Relaxed structures: R3c LiNbO3(11-20) on P42/mnm GeO2(100)

1 cell of LiNbO3(11-20) on 3 of GeO2(100), with [1-10-1] along [01-1]; the film is strained by −2.6% and −4.5% in the plane and +2.5% along its normal. The learned potential PET-MAD placed the film on the substrate, for up to three pairs of terminations. DFT then relaxed up to 6 Å on each side of the interface, with the rest of the substrate held and the rest of the film rigid, and the same atoms of each slab alone.

The interface (24 Ge, 16 Li, 16 Nb and 96 O atoms), relaxed in r2SCAN+rVV10:
152
Lattice="2.8753 4.3996 0 -5.7505 4.3996 0 0 0 51.2" pbc="T T F"
O -0.001 1.603 6.536
O -2.876 6.002 6.536
O -0.001 6.002 6.536
Ge -1.438 2.125 7.508
Ge -4.314 6.524 7.508
Ge -1.438 6.524 7.508
O -2.875 3.203 8.279
O 0 3.203 8.279
O -2.875 7.603 8.279
O -4.313 5.323 8.893
O -1.438 5.323 8.893
O 1.438 5.323 8.893
Ge 0 0.002 9.707
Ge -2.875 4.402 9.707
Ge 0 4.402 9.707
O -4.312 3.545 10.551
O -1.437 3.545 10.551
O 1.438 3.545 10.551
O 0 1.345 11.058
O -2.875 5.744 11.058
O 0 5.744 11.058
Ge -1.438 2.2 11.91
Ge 1.438 2.2 11.91
Ge -1.438 6.599 11.91
O -2.875 3.056 12.765
O 0 3.056 12.765
O -2.875 7.455 12.765
O -4.313 5.255 13.254
O -1.438 5.255 13.254
O 1.438 5.255 13.254
Ge 0 0 14.109
Ge -2.875 4.4 14.109
Ge 0 4.4 14.109
O -4.313 3.544 14.965
O -1.438 3.544 14.965
O 1.438 3.544 14.965
O 0 1.344 15.453
O -2.875 5.744 15.453
O 0 5.744 15.453
Ge -1.438 2.2 16.309
Ge 1.438 2.2 16.309
Ge -1.438 6.599 16.309
O -2.875 3.056 17.165
O 0 3.056 17.165
O -2.875 7.455 17.165
O -4.313 5.255 17.653
O -1.438 5.255 17.653
O 1.438 5.255 17.653
Ge 0 0 18.509
Ge -2.875 4.4 18.509
Ge 0 4.4 18.509
O -4.311 3.54 19.352
O -1.437 3.531 19.353
O 1.435 3.544 19.355
O 0.005 1.34 19.871
O -2.878 5.746 19.851
O -0.003 5.721 19.873
Ge -1.435 2.187 20.7
Ge 1.449 2.223 20.712
Ge -1.455 6.604 20.712
O -2.87 3.06 21.513
O -2.879 7.519 21.525
O -0.005 3.087 21.553
O -4.286 5.341 22.084
O -1.475 5.291 22.09
O 1.449 5.305 22.131
Ge -2.916 4.317 22.88
Ge -0.02 4.407 22.872
Ge -5.696 4.429 22.954
O -4.314 3.482 23.682
O -1.476 3.517 23.767
O 1.462 3.513 23.762
O 0.141 1.188 24.445
O -0.089 5.477 24.428
O -2.905 5.516 24.598
Li -1.484 1.983 25.057
Nb 1.368 2.376 25.36
Li -4.383 3.907 25.496
Nb -1.389 4.772 25.57
O -0.097 3.335 26.117
O -2.702 3.348 26.322
O -3.048 7.677 26.447
O -4.432 5.493 26.972
O -1.317 5.564 27.235
O 1.331 5.501 27.36
Nb 0 0.257 28.03
Nb -2.809 2.524 28.029
Li 0.024 3.997 28.042
Li -2.943 6.221 28.061
O -1.483 7.732 28.743
O 1.593 3.303 28.949
O -1.503 3.345 29.062
O 0.163 1.114 29.714
O -0.099 5.564 29.669
O -2.94 5.502 29.958
Nb 1.477 2.492 30.64
Li -4.312 3.992 30.648
Li -1.44 1.797 30.678
Nb -1.399 4.692 30.686
O -0.063 3.302 31.368
O -2.706 3.307 31.572
O -2.968 7.727 31.676
O -4.405 5.526 32.267
O -1.27 5.509 32.369
O 1.373 5.502 32.577
Nb 0.038 0.293 33.305
Nb -2.836 2.492 33.26
Li 0.001 3.992 33.267
Li -2.877 6.196 33.298
O -1.501 7.701 33.987
O 1.607 3.307 34.192
O -1.53 3.327 34.295
O -0.092 5.526 34.886
O 0.167 1.109 34.988
O -2.94 5.502 35.196
Li -1.44 1.797 35.917
Nb 1.477 2.492 35.879
Li -4.312 3.992 35.886
Nb -1.399 4.692 35.924
O -0.063 3.302 36.606
O -2.706 3.307 36.811
O -2.968 7.727 36.914
O -4.405 5.526 37.505
O -1.27 5.509 37.608
O 1.373 5.502 37.815
Nb 0.038 0.293 38.543
Nb -2.836 2.492 38.498
Li 0.001 3.992 38.505
Li -2.877 6.196 38.536
O -1.501 7.701 39.225
O 1.622 3.301 39.438
O -1.556 3.363 39.542
O 0.121 1.173 40.207
O -0.054 5.57 40.157
O -2.906 5.493 40.456
Li -1.439 1.997 40.97
Nb 1.407 2.403 41.127
Li -4.178 3.993 41.069
Nb -1.335 4.822 41.268
O 0 3.413 41.894
O -2.9 7.814 41.997
O -2.557 3.309 42.08
O -4.461 5.557 42.646
O -1.287 5.702 42.903
Nb -2.829 8.635 43.682
Nb -2.618 2.647 43.811
O 1.363 5.392 43.773
Li 0.29 3.668 43.949
Li -3.039 5.626 43.98
O -4.03 3.749 44.576
O -3.727 7.331 44.552
O -1.371 3.526 44.693

The strained slab of R3c LiNbO3(11-20) alone (16 Li, 16 Nb and 48 O atoms), relaxed in r2SCAN+rVV10:
80
Lattice="2.8753 4.3996 0 -5.7505 4.3996 0 0 0 33.6" pbc="T T F"
O 0.064 5.745 6.693
O -5.16 5.123 6.844
O -2.591 5.956 6.817
Li -1.142 1.459 7.422
Li -1.599 7.816 7.387
O -0.073 3.195 7.594
Nb -1.178 4.85 7.565
Nb -4.266 6.434 7.705
O -2.719 3.521 8.483
O -3.031 7.756 8.745
O -1.119 5.521 9.297
O -4.345 5.619 9.395
O -1.436 1.222 9.491
Nb -2.774 2.627 10.111
Nb -0.031 0.207 10.261
Li -2.744 6.186 10.312
Li -0.007 4.191 10.413
O -1.468 7.695 10.93
O -1.495 3.373 11.232
O 1.554 3.378 11.184
O -0.122 5.568 11.844
O 0.186 1.1 11.959
O -2.938 5.501 12.165
Nb 1.478 2.492 12.847
Li -1.438 1.796 12.885
Li -4.311 3.991 12.855
Nb -1.398 4.692 12.892
O -0.062 3.301 13.574
O -2.705 3.307 13.779
O -2.967 7.726 13.883
O -4.403 5.526 14.474
O -1.269 5.509 14.576
O 1.375 5.501 14.784
Nb 0.04 0.292 15.511
Nb -2.835 2.492 15.466
Li 0.002 3.991 15.474
Li -2.876 6.196 15.505
O -1.499 7.701 16.194
O 1.608 3.307 16.398
O -1.529 3.327 16.502
O -0.09 5.526 17.093
O 0.168 1.109 17.195
O -2.938 5.501 17.403
Li -1.438 1.796 18.124
Nb 1.478 2.492 18.086
Li -4.311 3.991 18.093
Nb -1.398 4.692 18.131
O -0.062 3.301 18.813
O -2.705 3.307 19.018
O -2.967 7.726 19.121
O -4.403 5.526 19.712
O -1.269 5.509 19.814
O 1.375 5.501 20.022
Nb 0.04 0.292 20.75
Nb -2.835 2.492 20.705
Li 0.002 3.991 20.712
Li -2.876 6.196 20.743
O -1.499 7.701 21.432
O 1.623 3.301 21.645
O -1.554 3.363 21.749
O 0.122 1.173 22.414
O -0.052 5.569 22.364
O -2.905 5.493 22.662
Li -1.438 1.997 23.177
Nb 1.409 2.403 23.334
Li -4.176 3.993 23.276
Nb -1.333 4.821 23.475
O 0.002 3.413 24.101
O -2.899 7.814 24.204
O -2.556 3.309 24.287
O -4.459 5.557 24.852
O -1.286 5.702 25.11
Nb -2.828 8.635 25.889
Nb -2.617 2.647 26.018
O 1.365 5.392 25.98
Li 0.291 3.667 26.156
Li -3.038 5.626 26.187
O -4.029 3.749 26.782
O -3.726 7.331 26.758
O -1.369 3.526 26.899

The interface (24 Ge, 16 Li, 16 Nb and 96 O atoms), relaxed in r2SCAN+rVV10:
152
Lattice="2.8753 4.3996 0 -5.7505 4.3996 0 0 0 51.84" pbc="T T F"
O -0.001 1.603 6.685
O -2.876 6.002 6.685
O -0.001 6.002 6.685
Ge -1.438 2.125 7.658
Ge -4.314 6.524 7.658
Ge -1.438 6.524 7.658
O -2.875 3.203 8.428
O 0 3.203 8.428
O -2.875 7.603 8.428
O -4.313 5.323 9.042
O -1.438 5.323 9.042
O 1.438 5.323 9.042
Ge 0 0.002 9.856
Ge -2.875 4.402 9.856
Ge 0 4.402 9.856
O -4.312 3.545 10.7
O -1.437 3.545 10.7
O 1.438 3.545 10.7
O 0 1.345 11.208
O -2.875 5.744 11.208
O 0 5.744 11.208
Ge -1.438 2.2 12.059
Ge 1.438 2.2 12.059
Ge -1.438 6.599 12.059
O -2.875 3.056 12.915
O 0 3.056 12.915
O -2.875 7.455 12.915
O -4.313 5.255 13.403
O -1.438 5.255 13.403
O 1.438 5.255 13.403
Ge 0 0 14.259
Ge -2.875 4.4 14.259
Ge 0 4.4 14.259
O -4.313 3.544 15.114
O -1.438 3.544 15.114
O 1.438 3.544 15.114
O 0 1.344 15.603
O -2.875 5.744 15.603
O 0 5.744 15.603
Ge -1.438 2.2 16.459
Ge 1.438 2.2 16.459
Ge -1.438 6.599 16.459
O -2.875 3.056 17.314
O 0 3.056 17.314
O -2.875 7.455 17.314
O -4.313 5.255 17.803
O -1.438 5.255 17.803
O 1.438 5.255 17.803
Ge 0 0 18.658
Ge -2.875 4.4 18.658
Ge 0 4.4 18.658
O -4.311 3.535 19.499
O -1.441 3.534 19.495
O 1.44 3.549 19.512
O 0.018 1.341 20.02
O -2.893 5.745 20.016
O 0 5.72 20.016
Ge -1.418 2.177 20.839
Ge -1.458 6.597 20.839
Ge 1.44 2.249 20.897
O -2.862 3.047 21.646
O -0.034 3.122 21.68
O -2.851 7.528 21.696
O -1.474 5.319 22.228
O 1.466 5.315 22.28
O -4.295 5.369 22.275
Ge -2.88 4.298 22.945
Ge -5.707 4.407 23.138
Ge -0.003 4.444 23.068
O 1.328 3.34 23.805
O -4.202 3.609 23.909
O -1.48 3.704 24.006
O -0.032 5.659 24.513
O -0.219 0.649 24.855
O -2.873 5.973 25.091
Li -1.341 2.152 25.213
Nb 1.887 3.219 25.71
Li -4.168 4.547 25.652
Nb -1.282 5.139 25.807
O 0.202 3.725 26.316
O -2.452 3.724 26.572
O -2.549 8.17 26.92
O -4.171 6.18 27.325
O -0.986 5.971 27.425
O -1.217 1.528 27.675
Nb -2.478 2.954 28.331
Li 0.375 4.431 28.297
Nb 0.399 0.823 28.377
Li -2.572 6.746 28.379
O -3.992 3.828 29.054
O -1.183 3.827 29.33
O 1.939 3.827 29.31
O 0.224 6.052 29.961
O 0.505 1.606 30.089
O -2.597 5.993 30.28
Li -1.097 2.288 31.001
Nb 1.819 2.983 30.963
Li -3.97 4.483 30.97
Nb -1.057 5.184 31.008
O 0.279 3.793 31.69
O -2.364 3.798 31.895
O -2.626 8.218 31.998
O -4.062 6.017 32.589
O -0.928 6 32.691
O -1.16 1.593 32.899
Nb 0.381 0.784 33.627
Nb -2.494 2.983 33.582
Li 0.343 4.483 33.589
Li -2.535 6.688 33.62
O -4.034 3.793 34.309
O 1.949 3.798 34.514
O -1.188 3.819 34.617
O 0.251 6.017 35.208
O 0.51 1.601 35.311
O -2.597 5.993 35.518
Li -1.097 2.288 36.239
Nb 1.819 2.983 36.201
Li -3.97 4.483 36.208
Nb -1.057 5.184 36.246
O 0.279 3.793 36.928
O -2.364 3.798 37.133
O -2.626 8.218 37.237
O -4.062 6.017 37.828
O -0.928 6 37.93
O -1.16 1.593 38.137
Nb -2.494 2.983 38.82
Li 0.343 4.483 38.828
Nb 0.381 0.784 38.865
Li -2.535 6.688 38.858
O -4.034 3.793 39.547
O 1.939 3.803 39.745
O -1.202 3.821 39.872
O 0.49 1.618 40.525
O 0.276 6.005 40.476
O -2.556 6.029 40.769
Li -1.079 2.403 41.314
Nb 1.823 3.009 41.432
Li -4.016 4.47 41.478
Nb -1.033 5.201 41.53
O 0.23 3.715 42.23
O -2.335 3.725 42.408
O -2.792 8.306 42.574
O -4.007 5.88 42.858
O -0.976 6.045 43.169
Li -2.584 6.799 43.999
Nb -2.499 3.061 44.126
O -1.312 1.403 44.228
Nb 0.624 1.008 44.254
Li 0.402 4.193 44.289
O -4.215 3.793 44.871
O -1.363 4.056 45.024
O 1.217 2.413 45.166

The strained slab of R3c LiNbO3(11-20) alone (16 Li, 16 Nb and 48 O atoms), relaxed in r2SCAN+rVV10:
80
Lattice="2.8753 4.3996 0 -5.7505 4.3996 0 0 0 33.6" pbc="T T F"
O -0.215 0.228 6.553
O 0.072 6.276 6.69
O -2.775 6.009 6.85
Li -1.022 1.987 7.379
Nb 2.065 3.22 7.462
O 0.13 3.616 7.47
Nb -1.055 5.269 7.582
Li -4.025 4.616 7.681
O -2.414 3.869 8.543
O -2.56 8.1 8.857
O -4.241 6.147 9.139
O -0.897 5.939 9.301
O -1.208 1.528 9.488
Nb -2.472 3.012 10.177
Li -2.574 6.678 10.232
Nb 0.386 0.821 10.277
Li 0.358 4.601 10.405
O -3.99 3.842 10.946
O -1.166 3.82 11.239
O 1.928 3.836 11.197
O 0.232 6.036 11.845
O 0.504 1.614 11.973
O -2.596 6.002 12.17
Li -1.095 2.297 12.891
Nb 1.821 2.993 12.853
Li -3.968 4.492 12.86
Nb -1.055 5.193 12.898
O 0.281 3.802 13.58
O -2.362 3.808 13.785
O -2.624 8.228 13.889
O -4.061 6.027 14.48
O -0.926 6.01 14.582
O -1.158 1.603 14.789
Nb 0.383 0.793 15.517
Nb -2.492 2.993 15.472
Li 0.345 4.492 15.479
Li -2.533 6.697 15.51
O -4.032 3.802 16.199
O 1.951 3.808 16.404
O -1.186 3.828 16.508
O 0.252 6.027 17.099
O 0.511 1.61 17.201
O -2.596 6.002 17.409
Li -1.095 2.297 18.129
Nb 1.821 2.993 18.091
Li -3.968 4.492 18.099
Nb -1.055 5.193 18.136
O 0.281 3.802 18.818
O -2.362 3.808 19.023
O -2.624 8.228 19.127
O -4.061 6.027 19.718
O -0.926 6.01 19.82
O -1.158 1.603 20.028
Nb -2.492 2.993 20.711
Li 0.345 4.492 20.718
Li -2.533 6.697 20.749
Nb 0.383 0.793 20.756
O -4.032 3.802 21.438
O 1.94 3.812 21.635
O -1.201 3.831 21.762
O 0.492 1.627 22.415
O 0.278 6.014 22.366
O -2.555 6.038 22.659
Li -1.077 2.412 23.204
Nb 1.825 3.018 23.323
Li -4.014 4.479 23.369
Nb -1.032 5.21 23.42
O 0.232 3.725 24.12
O -2.333 3.735 24.298
O -2.79 8.316 24.464
O -4.006 5.89 24.748
O -0.974 6.054 25.06
Li -2.583 6.808 25.89
Nb -2.497 3.071 26.016
Nb 0.625 1.018 26.144
O -1.311 1.412 26.118
Li 0.404 4.202 26.179
O -4.213 3.802 26.762
O -1.362 4.066 26.915
O 1.219 2.422 27.056
